Relaxed structures from a DFT study of an N vacancy near the interface of amorphous Al2O3 on amorphous Si3N4

They can include metastable forms and reference structures, such as a clean host or a free molecule. Learned potentials proposed many of the starting structures, and made any amorphous part.

A periodic cell (Al52N71O78Si54, charge +2, net moment 1 μB), relaxed in r2SCAN:
255
Lattice="11 0 0 0 11 0 0 0 22.616" pbc="T T T"
Si 5.851 1.042 0.043
O 6.77 6.29 0.01
N 4.706 4.832 0.135
Si 0.883 6.114 0.144
O 0.107 4.64 0.245
N 10.803 1.889 0.447
N 0.138 10.175 0.426
O 0.055 7.459 0.56
N 2.402 3.173 0.704
Si 6.257 4.839 0.736
Si 10.154 8.817 0.701
Al 2.043 9.81 0.684
Si 3.237 1.675 1.014
O 8.636 0.493 1.073
N 2.286 5.942 1.088
Si 3.303 4.558 1.169
N 2.052 0.531 1.288
N 6.809 9.188 1.294
Al 9.187 2.09 1.397
Si 3.315 7.278 1.384
Si 0.423 0.546 1.504
N 6.081 0.516 1.701
N 8.906 6.002 1.71
N 2.479 8.629 2.007
Si 7.538 10.652 1.972
N 9.458 8.995 2.233
N 6.52 4.707 2.38
N 4.705 6.948 2.373
N 4.087 1.826 2.505
Si 5.846 8.298 2.504
Si 8.242 4.737 2.71
Si 8.745 7.453 2.669
N 8.916 3.153 2.788
N 3.76 4.427 2.888
Si 4.879 0.353 3.039
N 10.944 0.317 3.12
N 4.829 9.55 3.085
Si 5.122 5.427 3.201
N 7.136 7.49 3.291
Si 3.175 9.255 3.449
Si 9.716 10.118 3.593
N 8.111 10.803 3.606
Si 3.409 2.916 3.684
N 1.712 2.509 3.939
N 2.881 10.937 3.877
Si 1.366 0.843 4.065
N 0.401 4.944 4.149
N 9.541 7.239 4.092
N 5.639 0.716 4.509
N 8.464 4.989 4.477
Si 8.897 3.137 4.553
Si 10.215 5.856 4.745
Si 7.245 6.447 4.702
N 5.715 5.648 4.795
Si 7.236 0.446 4.973
Si 0.752 3.577 4.991
N 2.757 8.779 5.098
N 10.061 9.523 5.155
N 7.694 2.201 5.303
N 4.053 2.794 5.317
N 10.28 2.801 5.534
Si 2.755 10.476 5.594
N 1.201 0.237 5.672
Si 9.34 8.007 5.659
Si 4.921 1.392 5.88
N 7.628 7.492 5.972
N 10.269 6.704 6.256
N 7.229 10.313 6.321
Si 5.224 5.542 6.438
Si 10.907 10.43 6.362
N 1.535 3.711 6.518
Si 2.961 7.819 6.478
N 3.847 0.281 6.6
Si 3.205 3.442 6.689
N 4.656 7.255 6.705
Si 7.191 2.909 6.834
N 9.762 0.511 7.043
N 3.805 4.964 7.045
Si 7.172 8.672 7.083
N 6.066 1.637 7.174
Si 10.064 2.169 7.213
N 1.862 6.721 7.238
N 6.301 4.388 7.264
Si 8.387 10.691 7.532
Si 0.191 6.503 7.608
N 8.819 8.977 7.614
N 0.461 9.42 7.617
N 8.643 2.886 7.83
N 3.196 8.988 7.814
N 3.53 2.524 8.116
Si 0.901 3.92 8.148
Si 3.547 0.831 8.21
Si 4.567 8.008 8.236
Si 2.953 5.83 8.257
N 0.278 2.376 8.487
N 10.713 5.064 8.482
N 6.195 8.437 8.558
Si 10.175 8.853 8.62
Si 1.84 9.65 8.63
N 2.062 0.32 8.802
Si 6.277 1.11 8.823
N 7.628 0.034 9.031
N 10.696 7.367 8.995
Si 6.055 4.074 9.051
N 2.173 4.586 9.078
N 4.782 0.474 9.368
N 3.833 6.89 9.383
Si 8.309 3.258 9.493
N 6.72 2.551 9.566
Si 3.288 3.416 9.6
N 7.521 4.825 9.587
Si 1.205 1.522 9.692
N 4.682 4.311 10.009
Si 10.597 6.026 9.971
N 9.918 9.796 9.961
Si 6.196 8.449 10.302
N 1.616 9.151 10.263
Si 8.391 10.338 10.439
N 2.364 2.429 10.63
Al 3.073 8.118 10.704
N 9.37 3.088 10.827
O 6.302 6.761 10.845
N 4.702 9.112 10.846
Si 7.675 5.761 10.908
O 9.23 6.193 10.939
Si 4.59 10.857 10.947
N 0.285 0.829 10.983
Si 0.304 10.037 10.958
Al 4.578 5.802 11.063
O 0.744 5.906 11.07
N 7.474 9.069 11.208
Si 9.854 1.612 11.571
N 8.659 0.45 11.669
O 3.265 0.097 11.962
O 3.441 6.91 11.951
N 5.677 0.46 12.122
Al 2.642 1.76 12.327
Al 9.224 4.029 12.428
O 7.659 4.993 12.439
O 10.979 9.566 12.425
O 4.965 5.15 12.791
Al 0.94 5.808 12.774
Al 7.35 0.328 12.889
Al 7.268 8.487 12.988
O 3.97 2.774 13.085
O 9.823 2.347 13.195
O 10.549 4.742 13.274
Al 5.353 1.795 13.425
O 1.974 4.447 13.364
Al 4.691 10.284 13.392
Al 4.274 7.3 13.487
O 6.13 7.258 13.478
O 1.411 1.716 13.716
O 1.157 7.207 13.702
Al 9.905 9.742 13.7
Al 6.47 5.5 13.805
O 8.853 8.282 13.79
O 7.086 1.814 13.912
Al 0.6 3.377 13.919
Al 3.673 4.408 13.933
O 3.898 8.9 13.946
O 6.588 9.877 13.912
O 8.722 10.929 14.251
O 4.5 0.629 14.505
Al 8.782 1.736 14.833
O 3.802 6.173 14.762
O 0.234 9.881 14.895
Al 0.957 0.555 15.05
Al 0.848 8.216 14.995
O 5.926 4.276 15.141
O 7.845 5.97 15.064
Al 8.794 7.423 15.373
O 8.723 3.434 15.522
Al 7.433 10.279 15.565
O 10.469 1.289 15.726
O 0.516 3.595 15.698
O 3.368 3.68 15.665
O 10.502 7.383 15.934
O 2.296 0.158 16.109
Al 4.208 0.288 16.203
Al 7.429 4.581 16.17
Al 3.083 6.789 16.209
O 2.147 8.283 16.182
O 8.088 8.776 16.316
O 8.13 0.881 16.423
Al 4.928 3.476 16.514
O 6.011 10.7 16.528
O 1.76 5.697 16.627
Al 10.041 3.552 16.686
Al 1.948 3.941 16.675
O 4.837 1.772 16.946
Al 0.159 6.3 17.164
Al 2.288 9.718 17.234
Al 6.603 1.348 17.308
Al 9.858 0.806 17.353
O 6.758 3.219 17.365
O 9.793 5.178 17.392
O 6.752 5.704 17.505
O 3.947 10.065 17.523
O 4.146 6.86 17.609
O 9.515 2.467 18.014
O 4.5 4.222 18.1
O 9.521 10.189 18.079
Al 5.837 7.014 18.161
Al 8.205 8.928 18.187
O 0.443 0.792 18.331
O 1.44 3.44 18.306
O 6.374 8.634 18.297
Al 5.418 10.144 18.516
O 1.321 9.247 18.594
Al 6.285 4.396 18.771
O 0.72 6.417 18.823
O 8.996 7.441 18.787
O 6.744 0.427 18.867
Al 3.662 6.15 19.2
Al 9.22 5.728 19.265
Al 10.973 10.275 19.263
Al 1.407 1.916 19.373
Al 9.069 3.18 19.546
O 7.9 4.522 19.481
O 3.197 1.789 19.636
Al 3.942 3.36 19.599
O 10.297 4.399 19.848
O 5.386 6.127 19.787
Al 1.263 7.792 19.845
Al 1.052 4.783 19.902
O 2.905 4.784 19.98
O 3.075 7.645 19.952
O 4.441 10.234 20.025
O 8.015 9.386 20.13
O 5.628 3.377 20.173
Al 7.931 0.25 20.276
O 10.877 8.779 20.432
O 9.769 0.238 20.454
O 8.13 2.097 20.557
Al 9.248 8.129 20.552
O 1.353 0.52 20.664
Al 3.261 0.349 20.852
O 1.055 3.098 20.912
O 9.098 6.404 21.024
Al 4.04 8.771 21.025
O 1.096 6.268 21.158
O 5.78 8.249 21.222
Al 6.789 2.881 21.41
Al 10.924 0.464 21.686
Al 5.263 6.547 21.695
O 6.777 10.933 21.72
O 2.781 9.743 21.758
Al 7.066 9.166 21.994
N 4.178 1.088 22.333
O 8.86 8.622 22.305
Si 0.879 3.218 22.549
Al 8.51 5.805 22.535
O 3.929 7.534 22.48
O 7.617 4.065 22.564

A periodic cell (Al52N71O78Si54, charge +2, net moment 1 μB), relaxed in r2SCAN:
255
Lattice="11 0 0 0 11 0 0 0 22.616" pbc="T T T"
Si 5.832 1.091 0.043
Si 0.867 6.157 0.134
O 0.093 4.684 0.228
N 4.624 4.88 0.161
N 10.774 1.939 0.41
N 0.117 10.223 0.426
O 0.055 7.506 0.548
N 2.36 3.198 0.739
Si 10.144 8.857 0.691
Al 2.019 9.856 0.704
Si 3.206 1.7 1.031
O 8.592 0.652 1.053
Al 8.998 2.393 1.079
Si 5.849 5.498 1.084
N 2.25 5.982 1.114
Si 3.24 4.582 1.189
N 2.003 0.574 1.319
Si 3.343 7.281 1.27
N 6.847 9.253 1.285
Si 0.347 0.625 1.5
N 6.027 0.513 1.702
N 8.876 5.997 1.703
Si 7.55 10.76 1.95
N 2.568 8.625 1.974
N 4.904 6.83 2.106
N 9.478 8.995 2.236
N 6.494 4.74 2.426
N 4.076 1.844 2.517
Si 5.936 8.341 2.479
N 8.896 3.146 2.748
Si 8.227 4.723 2.698
Si 8.771 7.449 2.653
N 3.707 4.452 2.946
Si 4.838 0.341 3.057
N 10.953 0.3 3.128
N 4.859 9.488 3.121
N 7.163 7.503 3.293
Si 5.115 5.311 3.353
Si 3.199 9.231 3.453
Si 9.713 10.128 3.584
N 8.111 10.818 3.593
Si 3.384 2.901 3.705
N 2.923 10.918 3.867
Si 1.372 0.813 4.041
N 1.707 2.485 3.954
N 9.544 7.223 4.09
N 0.406 4.931 4.153
N 5.631 0.708 4.51
Si 8.899 3.107 4.5
N 8.46 4.981 4.474
Si 10.209 5.834 4.744
Si 7.285 6.451 4.698
N 5.725 5.679 4.859
Si 7.237 0.447 4.961
Si 0.745 3.561 4.995
N 2.766 8.758 5.095
N 10.054 9.519 5.149
N 7.69 2.2 5.294
N 4.06 2.8 5.325
N 10.272 2.789 5.521
N 1.218 0.202 5.65
Si 2.774 10.459 5.597
Si 9.35 8.002 5.651
Si 4.929 1.393 5.885
N 7.636 7.496 5.972
N 10.268 6.694 6.254
N 7.234 10.317 6.315
Si 10.912 10.42 6.35
N 1.533 3.707 6.522
Si 5.236 5.556 6.502
Si 2.959 7.811 6.488
N 3.853 0.281 6.601
Si 3.205 3.445 6.698
N 4.657 7.26 6.724
Si 7.201 2.91 6.829
N 9.773 0.507 7.036
N 3.804 4.967 7.059
Si 7.178 8.677 7.081
N 6.071 1.642 7.176
Si 10.065 2.166 7.202
N 1.859 6.717 7.246
N 6.306 4.386 7.284
Si 8.394 10.693 7.526
Si 0.185 6.498 7.609
N 8.82 8.98 7.616
N 0.462 9.416 7.613
N 8.646 2.883 7.829
N 3.192 8.993 7.81
N 3.533 2.523 8.12
Si 3.549 0.829 8.212
Si 0.898 3.916 8.154
Si 4.564 8.021 8.249
Si 2.947 5.831 8.271
N 0.277 2.371 8.486
N 10.712 5.061 8.489
N 6.197 8.441 8.559
Si 10.175 8.853 8.617
Si 1.836 9.651 8.629
N 2.062 0.32 8.801
Si 6.282 1.108 8.824
N 7.634 0.034 9.027
N 10.692 7.366 8.994
Si 6.062 4.062 9.067
N 2.171 4.582 9.086
N 4.786 0.471 9.367
N 3.83 6.894 9.387
Si 8.317 3.251 9.495
N 6.727 2.543 9.576
Si 3.288 3.412 9.605
N 7.527 4.817 9.597
Si 1.204 1.52 9.694
N 4.683 4.308 10.014
Si 10.598 6.03 9.976
N 9.922 9.798 9.958
Si 6.202 8.447 10.302
N 1.618 9.149 10.261
Si 8.395 10.337 10.436
N 2.364 2.426 10.633
Al 3.073 8.117 10.71
N 9.377 3.083 10.829
O 6.306 6.757 10.845
N 4.705 9.108 10.842
Si 7.68 5.757 10.914
O 9.232 6.198 10.943
Si 4.593 10.855 10.947
N 0.289 0.824 10.987
Si 0.306 10.033 10.959
Al 4.584 5.798 11.068
O 0.748 5.916 11.074
N 7.48 9.065 11.206
Si 9.858 1.607 11.574
N 8.662 0.446 11.669
O 3.266 0.094 11.955
O 3.445 6.905 11.953
N 5.68 0.456 12.121
Al 2.645 1.754 12.328
Al 9.227 4.02 12.433
O 7.665 4.988 12.443
O 10.977 9.551 12.421
O 4.975 5.143 12.791
Al 0.945 5.805 12.778
Al 7.354 0.326 12.889
Al 7.275 8.482 12.986
O 3.972 2.772 13.087
O 9.825 2.341 13.196
O 10.555 4.737 13.273
Al 5.355 1.791 13.427
O 1.979 4.443 13.365
Al 4.703 10.277 13.393
Al 4.284 7.297 13.481
O 6.138 7.253 13.477
O 1.413 1.713 13.716
O 1.162 7.199 13.715
Al 9.906 9.741 13.697
Al 6.477 5.493 13.81
O 8.856 8.28 13.796
O 7.088 1.811 13.912
Al 0.606 3.375 13.92
Al 3.679 4.405 13.936
O 3.904 8.895 13.943
O 6.592 9.871 13.908
O 8.723 10.925 14.25
O 4.494 0.623 14.497
O 3.801 6.168 14.747
Al 8.785 1.73 14.838
O 0.234 9.883 14.889
Al 0.841 8.218 14.998
Al 0.958 0.555 15.05
O 5.931 4.269 15.149
O 7.849 5.964 15.064
Al 8.792 7.42 15.379
O 8.73 3.429 15.52
Al 7.437 10.271 15.567
O 10.471 1.286 15.727
O 0.521 3.591 15.698
O 3.376 3.691 15.678
O 10.5 7.386 15.939
O 2.297 0.16 16.108
Al 4.21 0.282 16.197
Al 7.44 4.571 16.172
Al 3.068 6.792 16.177
O 2.143 8.29 16.18
O 8.085 8.767 16.327
O 8.132 0.874 16.422
Al 4.934 3.474 16.53
O 6.007 10.691 16.507
O 1.756 5.701 16.625
Al 10.046 3.554 16.69
Al 1.948 3.943 16.677
O 4.845 1.767 16.931
Al 0.152 6.297 17.166
Al 2.281 9.724 17.236
Al 6.603 1.337 17.3
Al 9.864 0.81 17.359
O 6.773 3.207 17.38
O 9.791 5.178 17.392
O 6.767 5.687 17.499
O 3.943 10.064 17.523
O 4.154 6.844 17.558
O 9.52 2.471 18.014
O 4.53 4.197 18.134
Al 5.843 7.01 18.101
O 9.521 10.191 18.076
Al 8.203 8.931 18.209
O 0.452 0.799 18.336
O 1.439 3.453 18.307
O 6.366 8.628 18.294
Al 5.41 10.139 18.516
O 1.307 9.256 18.59
O 6.729 0.406 18.846
Al 6.306 4.383 18.785
O 0.719 6.419 18.822
O 8.982 7.437 18.821
Al 3.644 6.166 19.147
Al 9.232 5.734 19.308
Al 10.96 10.28 19.267
Al 1.426 1.93 19.372
O 7.909 4.538 19.51
Al 9.066 3.177 19.55
O 3.22 1.817 19.652
Al 3.982 3.385 19.67
O 5.38 6.148 19.727
O 10.307 4.393 19.849
Al 1.257 7.804 19.838
Al 1.063 4.788 19.897
O 3.08 7.674 19.896
O 2.918 4.813 19.972
O 4.434 10.247 20.029
O 8.011 9.4 20.13
Al 7.91 0.271 20.263
O 5.665 3.461 20.273
O 9.764 0.259 20.444
O 10.866 8.781 20.429
O 8.072 2.087 20.493
Al 9.239 8.118 20.584
O 1.362 0.543 20.67
Al 3.261 0.37 20.867
O 1.089 3.133 20.912
Al 4.035 8.784 21.008
O 9.108 6.388 21.078
O 1.117 6.299 21.154
O 5.806 8.252 21.229
Al 6.878 2.964 21.519
Al 5.298 6.525 21.528
Al 10.916 0.506 21.678
O 6.74 10.968 21.706
O 2.796 9.758 21.79
Al 7.078 9.212 21.983
N 4.154 1.135 22.344
O 8.857 8.68 22.297
O 3.918 7.496 22.366
Si 0.856 3.245 22.542
Al 8.592 5.554 22.544
O 6.806 6.127 22.516
O 8.22 3.742 22.588

A periodic cell (Al52N71O78Si54, charge +3), relaxed in r2SCAN:
255
Lattice="11 0 0 0 11 0 0 0 22.616" pbc="T T T"
O 6.783 6.269 0.012
Si 5.852 1.01 0.051
N 4.715 4.819 0.141
Si 0.893 6.098 0.129
O 0.102 4.631 0.243
N 10.808 1.877 0.44
N 0.154 10.161 0.425
O 0.072 7.439 0.547
N 2.399 3.179 0.706
Si 6.263 4.828 0.745
Si 10.181 8.794 0.711
Al 2.053 9.808 0.678
Si 3.227 1.689 1.014
O 8.666 0.451 1.067
N 2.287 5.935 1.088
Si 3.311 4.561 1.171
N 2.058 0.532 1.276
N 6.841 9.172 1.27
Al 9.19 2.06 1.388
Si 3.307 7.279 1.377
Si 0.425 0.535 1.496
N 6.131 0.619 1.703
N 8.909 5.995 1.74
Si 7.518 10.646 1.941
N 2.469 8.629 2.004
N 9.544 8.931 2.272
N 6.527 4.704 2.39
N 4.7 6.964 2.36
Si 5.833 8.335 2.441
N 4.067 1.832 2.51
Si 8.246 4.715 2.724
Si 8.695 7.465 2.664
N 8.928 3.128 2.781
N 3.772 4.438 2.896
Si 4.935 0.396 2.996
N 4.816 9.605 3.014
N 10.935 0.321 3.115
Si 5.139 5.454 3.203
N 7.088 7.537 3.272
Si 3.174 9.293 3.424
Si 9.72 10.098 3.586
N 8.106 10.772 3.588
Si 3.405 2.93 3.682
N 1.696 2.534 3.936
N 2.839 10.955 3.875
Si 1.342 0.857 4.065
N 0.416 5.02 4.246
N 9.302 7.18 4.188
N 5.641 0.709 4.504
Si 8.894 3.098 4.544
N 8.485 4.913 4.505
Si 7.302 6.524 4.679
N 5.757 5.681 4.788
Si 10.124 5.842 4.805
Si 7.241 0.423 4.955
Si 0.748 3.58 4.993
N 2.783 8.798 5.086
N 10.059 9.503 5.154
N 7.7 2.168 5.31
N 4.052 2.785 5.31
N 10.289 2.792 5.526
Si 2.74 10.492 5.58
N 1.187 0.26 5.681
Si 9.274 8.043 5.743
Si 4.917 1.379 5.87
N 7.566 7.507 6.027
N 10.243 6.733 6.279
N 7.211 10.327 6.333
Si 5.248 5.577 6.414
Si 10.902 10.428 6.352
N 1.546 3.711 6.516
Si 2.974 7.84 6.466
N 3.84 0.28 6.598
Si 3.223 3.435 6.68
N 4.656 7.264 6.722
Si 7.188 2.905 6.829
N 9.756 0.512 7.037
N 3.818 4.965 7.017
Si 7.127 8.691 7.118
N 6.046 1.647 7.181
Si 10.061 2.168 7.201
N 1.877 6.717 7.208
N 6.292 4.391 7.269
Si 8.385 10.697 7.532
Si 0.207 6.523 7.603
N 8.819 8.974 7.598
N 0.455 9.427 7.614
N 8.641 2.895 7.823
N 3.186 8.993 7.817
N 3.534 2.528 8.111
Si 3.55 0.825 8.21
Si 0.896 3.93 8.152
Si 2.965 5.842 8.246
Si 4.552 8.018 8.256
N 0.281 2.383 8.47
N 10.718 5.08 8.471
N 6.174 8.459 8.585
Si 10.175 8.857 8.622
Si 1.832 9.659 8.629
N 2.056 0.333 8.797
Si 6.272 1.107 8.835
N 7.62 0.027 9.026
N 10.732 7.382 8.997
Si 6.059 4.076 9.062
N 2.181 4.59 9.057
N 4.776 0.479 9.378
N 3.821 6.891 9.386
Si 8.312 3.267 9.494
N 6.725 2.552 9.564
Si 3.287 3.42 9.607
N 7.521 4.832 9.586
Si 1.198 1.528 9.695
N 4.679 4.315 10.006
Si 10.596 6.041 9.973
N 9.902 9.793 9.961
Si 6.179 8.456 10.327
N 1.609 9.166 10.262
Si 8.378 10.34 10.445
N 2.349 2.444 10.626
Al 3.057 8.12 10.72
N 9.375 3.104 10.822
O 6.295 6.763 10.844
Si 7.677 5.774 10.907
O 9.222 6.238 10.912
N 4.681 9.113 10.851
N 0.267 0.835 10.968
Si 0.291 10.046 10.958
Si 4.571 10.858 10.962
Al 4.579 5.8 11.077
O 0.743 5.89 11.065
N 7.462 9.075 11.222
Si 9.842 1.619 11.567
N 8.637 0.471 11.652
O 3.239 0.115 11.941
O 3.436 6.904 11.956
N 5.667 0.448 12.134
Al 2.637 1.769 12.328
Al 9.218 4.019 12.444
O 7.668 5.005 12.432
O 10.964 9.585 12.425
O 4.97 5.142 12.788
Al 0.938 5.805 12.774
Al 7.349 0.326 12.891
Al 7.271 8.483 13.002
O 3.97 2.774 13.079
O 9.81 2.343 13.188
O 10.549 4.738 13.274
Al 5.349 1.793 13.431
O 1.976 4.447 13.362
Al 4.721 10.274 13.423
Al 4.269 7.301 13.492
O 6.125 7.257 13.476
O 1.404 1.718 13.711
O 1.148 7.217 13.682
Al 9.909 9.732 13.718
Al 6.471 5.5 13.808
O 8.856 8.274 13.795
O 7.084 1.813 13.91
Al 0.605 3.38 13.924
Al 3.675 4.406 13.935
O 3.891 8.902 13.942
O 6.586 9.871 13.927
O 8.72 10.923 14.24
O 4.502 0.629 14.515
Al 8.781 1.73 14.832
O 3.803 6.168 14.763
O 0.24 9.872 14.901
Al 0.959 0.551 15.047
Al 0.855 8.205 14.996
O 5.928 4.273 15.139
O 7.845 5.965 15.061
Al 8.799 7.413 15.377
O 8.726 3.429 15.515
Al 7.435 10.274 15.577
O 10.467 1.282 15.72
O 0.517 3.589 15.7
O 3.37 3.67 15.659
O 10.508 7.371 15.932
O 2.297 0.157 16.108
Al 4.203 0.291 16.213
Al 7.435 4.578 16.169
Al 3.09 6.78 16.215
O 2.158 8.275 16.175
O 8.093 8.768 16.319
O 8.131 0.873 16.417
Al 4.932 3.471 16.506
O 6.012 10.692 16.541
O 1.763 5.689 16.621
Al 10.039 3.545 16.685
Al 1.952 3.933 16.673
O 4.844 1.771 16.953
Al 0.159 6.286 17.161
Al 2.29 9.711 17.226
Al 9.861 0.797 17.35
Al 6.61 1.347 17.311
O 6.768 3.217 17.363
O 9.786 5.17 17.393
O 6.766 5.702 17.511
O 3.945 10.064 17.527
O 4.154 6.858 17.614
O 9.514 2.457 18.012
O 4.507 4.222 18.087
O 9.517 10.183 18.083
Al 5.844 7.01 18.166
Al 8.211 8.916 18.191
O 0.445 0.784 18.325
O 1.449 3.432 18.306
O 6.384 8.63 18.305
Al 5.429 10.142 18.504
O 1.317 9.236 18.579
Al 6.287 4.392 18.762
O 0.726 6.407 18.816
O 8.999 7.433 18.8
O 6.76 0.425 18.867
Al 3.665 6.158 19.208
Al 9.215 5.717 19.274
Al 10.976 10.265 19.254
Al 1.409 1.905 19.368
Al 9.078 3.168 19.546
O 7.894 4.503 19.503
O 3.201 1.784 19.629
Al 3.934 3.359 19.573
O 10.301 4.389 19.843
O 5.389 6.123 19.793
Al 1.266 7.786 19.831
Al 1.057 4.775 19.891
O 2.91 4.782 19.971
O 3.077 7.655 19.952
O 4.463 10.237 20.023
O 5.618 3.368 20.159
O 8.021 9.379 20.155
Al 7.945 0.242 20.269
O 9.779 0.236 20.447
O 10.889 8.774 20.43
O 8.136 2.087 20.567
Al 9.263 8.119 20.564
O 1.365 0.508 20.658
Al 3.273 0.348 20.831
O 1.06 3.088 20.908
O 9.106 6.391 21.035
Al 4.058 8.771 21.022
O 1.106 6.25 21.146
O 5.792 8.245 21.232
Al 6.797 2.908 21.369
Al 10.934 0.446 21.68
Al 5.276 6.545 21.698
O 6.785 10.948 21.724
O 2.828 9.767 21.772
Al 7.088 9.156 22.001
N 4.191 1.115 22.329
O 8.891 8.609 22.315
Si 0.876 3.21 22.542
O 3.924 7.524 22.471
O 7.61 4.032 22.579
Al 8.526 5.802 22.553
